Relaxed structures from a DFT study of gaseous BHI; name: hydridoiodoboron

They can include metastable forms and fragments. An ion may have rearranged or come apart. Learned potentials proposed many of the starting structures.

The neutral form of BHI (1 B, 1 H and 1 I atoms, doublet), relaxed in ωB97X-D3(BJ):
3
pbc="F F F"
B -0.142 -0.032 -0.548
H 0.737 -0.818 -0.723
I -0.596 0.851 1.271

The cation of BHI (1 B, 1 H and 1 I atoms, charge +1, singlet), relaxed in ωB97X-D3(BJ):
3
pbc="F F F"
B 0.074 -0.122 -0.208
H 0.42 -0.691 -1.177
I -0.494 0.813 1.386

The anion of BHI (1 B, 1 H and 1 I atoms, charge -1, singlet), relaxed in ωB97X-D3(BJ):
3
pbc="F F F"
B -0.186 -0.065 -0.843
H 0.745 -0.79 -0.474
I -0.559 0.855 1.317
